Relaxed structures: P-31c Ti6O(0001) on P6322 BaAl2O4(0001)

1 cell of Ti6O(0001) on 1 of BaAl2O4(0001), with [1-210] along [11-20]; the film is strained by +1.7% and +1.7% in the plane and −0.6% along its normal. The learned potential PET-MAD placed the film on the substrate, for up to three pairs of terminations. DFT then relaxed up to 6 Å on each side of the interface, with the rest of the substrate held and the rest of the film rigid, and the same atoms of each slab alone.

The interface (10 Al, 5 Ba, 23 O and 18 Ti atoms), relaxed in r2SCAN+rVV10:
56
Lattice="5.1834 0 0 -2.5917 4.489 0 0 0 50.4" pbc="T T F"
O 2.599 1.495 7.661
Ba 2.587 4.488 7.92
Al 2.592 1.497 9.391
O 3.359 0.008 9.976
O 0.914 1.577 9.967
O 3.496 2.91 9.973
Al -0.001 2.993 10.45
Ba -0.001 0.001 12.19
O 0 2.989 12.191
Al 0 2.993 13.932
O 1.823 0 14.409
O -0.911 1.579 14.409
O 1.68 2.91 14.409
Al 2.592 1.496 14.887
Ba 0 0 16.626
O 2.592 1.496 16.626
Al 2.592 1.496 18.365
O 3.361 0 18.843
O 0.911 1.579 18.843
O -1.68 2.91 18.843
Al 0 2.993 19.32
Ba 0 0 21.059
O 0 2.993 21.059
Al 0 2.993 22.798
O 1.823 0 23.276
O -0.911 1.579 23.276
O 1.68 2.91 23.276
Al 2.592 1.493 23.771
Ba 0.091 0.089 25.417
O 2.478 1.376 25.516
O -1.056 2.932 26.918
Al 2.941 1.666 27.177
O 3.703 0.224 27.875
O 1.439 1.932 28.041
Al 0.159 3.192 28.131
Ti 3.907 0.374 29.976
Ti 1.309 1.658 30.037
Ti -1.164 3.222 30.504
Ti 2.118 3.23 32.4
Ti 2.336 0.313 32.483
Ti -0.259 1.649 32.495
O 0.478 3.225 33.686
Ti 3.956 0.191 34.897
Ti 1.358 1.762 34.898
Ti -1.219 3.237 34.874
Ti 2.247 0.254 37.122
Ti -0.385 1.734 37.12
Ti 2.248 3.207 37.12
O 3.096 1.731 38.345
Ti 3.957 0.252 39.551
Ti 1.392 1.73 39.55
Ti -1.227 3.201 39.553
Ti 2.269 0.166 41.759
Ti -0.317 1.788 41.768
Ti 2.163 3.226 41.761
O 0.509 3.224 42.755

The strained slab of P-31c Ti6O(0001) alone (3 O and 18 Ti atoms), relaxed in r2SCAN+rVV10:
21
Lattice="5.1834 0 0 -2.5917 4.489 0 0 0 25.6" pbc="T T F"
Ti 3.927 0.262 6.576
Ti 1.336 1.733 6.574
Ti -1.275 3.243 6.583
Ti 2.207 0.225 8.723
Ti -0.377 1.773 8.723
Ti 2.158 3.242 8.722
O 0.464 3.243 9.962
Ti 3.913 0.227 11.177
Ti 1.31 1.761 11.176
Ti -1.243 3.249 11.174
Ti 2.209 0.27 13.407
Ti -0.423 1.751 13.406
Ti 2.21 3.224 13.405
O 3.058 1.748 14.631
Ti 3.919 0.269 15.836
Ti 1.354 1.747 15.836
Ti -1.265 3.218 15.838
Ti 2.231 0.183 18.044
Ti 2.125 3.243 18.046
Ti -0.355 1.805 18.054
O 0.471 3.241 19.04

The interface (10 Al, 5 Ba, 23 O and 18 Ti atoms), relaxed in r2SCAN+rVV10:
56
Lattice="5.1834 0 0 -2.5917 4.489 0 0 0 48" pbc="T T F"
O 2.599 1.495 6.759
Ba 2.587 4.488 7.018
Al 2.592 1.497 8.488
O 3.359 0.008 9.073
O 0.914 1.577 9.064
O 3.496 2.91 9.07
Al -0.001 2.993 9.548
Ba -0.001 0.001 11.288
O 0 2.989 11.289
Al 0 2.993 13.029
O 1.823 0 13.506
O -0.911 1.579 13.506
O 1.68 2.91 13.506
Al 2.592 1.496 13.984
Ba 0 0 15.723
O 2.592 1.496 15.723
Al 2.592 1.496 17.462
O 3.361 0 17.94
O 0.911 1.579 17.94
O -1.68 2.91 17.94
Al 0 2.993 18.417
Ba 0 0 20.157
O 0 2.993 20.157
Al 0 2.993 21.896
O 1.823 0 22.373
O -0.911 1.579 22.373
O 1.68 2.91 22.373
Al 2.581 1.496 22.884
Ba -2.435 4.413 24.48
O 2.34 1.535 24.637
Al 2.947 1.477 26.286
O -1.026 2.71 26.251
O 1.166 4.442 26.484
Al 0.391 3.062 27.142
O 1.582 1.749 27.459
O -0.069 3.749 28.75
Ti 1.62 0.978 29.379
Ti -1.065 2.52 29.938
Ti 1.565 4.089 29.881
Ti 0.758 2.43 31.941
Ti 3.263 0.985 32.021
Ti -1.868 4.097 31.992
O -0.188 1.038 33.214
Ti 1.526 1.041 34.432
Ti -1.025 2.508 34.426
Ti 1.579 4.049 34.427
Ti 3.267 1.013 36.661
Ti 0.684 2.562 36.66
Ti -1.871 4.021 36.665
O -0.172 4.029 37.889
Ti 1.57 1.011 39.092
Ti -1.019 2.551 39.096
Ti 1.527 4.023 39.094
Ti 3.288 1.034 41.265
Ti 0.697 2.518 41.267
Ti -1.916 4.025 41.265

The strained slab of P-31c Ti6O(0001) alone (3 O and 18 Ti atoms), relaxed in r2SCAN+rVV10:
21
Lattice="5.1834 0 0 -2.5917 4.489 0 0 0 25.6" pbc="T T F"
O -0.184 4.048 6.584
Ti 1.586 1.014 7.552
Ti -1.026 2.614 7.556
Ti 1.483 4.049 7.556
Ti 3.299 1.057 9.75
Ti 0.665 2.536 9.753
Ti -1.915 4.081 9.752
O -0.184 1.061 10.976
Ti 1.513 1.066 12.2
Ti -1.038 2.533 12.194
Ti 1.566 4.074 12.195
Ti 3.254 1.038 14.43
Ti 0.671 2.587 14.429
Ti -1.884 4.046 14.433
O -0.185 4.055 15.658
Ti 1.557 1.036 16.861
Ti -1.032 2.576 16.865
Ti 1.514 4.048 16.862
Ti 3.274 1.059 19.034
Ti 0.684 2.543 19.036
Ti -1.929 4.05 19.034

The interface (10 Al, 5 Ba, 23 O and 18 Ti atoms), relaxed in r2SCAN+rVV10:
56
Lattice="5.1834 0 0 -2.5917 4.489 0 0 0 50.4" pbc="T T F"
Al 2.585 1.495 7.599
O 3.333 0.004 7.817
O 0.919 1.592 7.81
O 3.5 2.888 7.829
Al -0.005 2.991 8.25
O 0.004 2.99 9.999
Ba 2.587 4.488 9.983
Al 0 2.993 11.738
O 1.823 0 12.215
O -0.911 1.579 12.215
O 1.68 2.91 12.215
Al 2.592 1.496 12.693
Ba 0 0 14.432
O 2.592 1.496 14.432
Al 2.592 1.496 16.171
O 3.361 0 16.649
O 0.911 1.579 16.649
O -1.68 2.91 16.649
Al 0 2.993 17.126
Ba 0 0 18.865
O 0 2.993 18.865
Al 0 2.993 20.605
O 1.823 0 21.082
O -0.911 1.579 21.082
O 1.68 2.91 21.082
Al 2.592 1.496 21.559
O 2.596 1.494 23.298
Ba -2.59 4.487 23.286
Al 2.595 1.491 25.037
O 0.917 1.6 25.508
O -1.654 2.885 25.516
O 0.744 4.472 25.513
Al 0.005 2.985 26.063
Ba -2.587 4.482 27.528
O 0.015 2.98 27.838
Ti 0.013 2.965 29.76
Ti 2.607 1.5 30.414
Ti -2.584 4.488 30.559
Ti -0.86 1.594 32.529
Ti 1.685 2.962 32.539
Ti -0.814 4.426 32.534
O 3.402 3.013 33.768
Ti 5.177 0.003 34.979
Ti 2.573 1.542 34.991
Ti -0.047 3.004 34.965
Ti 1.732 0.016 37.207
Ti 4.291 1.492 37.204
Ti 1.698 3.035 37.205
O 3.436 0.02 38.43
Ti 5.139 0.009 39.638
Ti 2.583 1.494 39.635
Ti -0.006 3.023 39.636
Ti 4.265 1.575 41.846
Ti -0.924 4.442 41.843
Ti 1.779 3.004 41.853
O 3.436 3.006 42.84
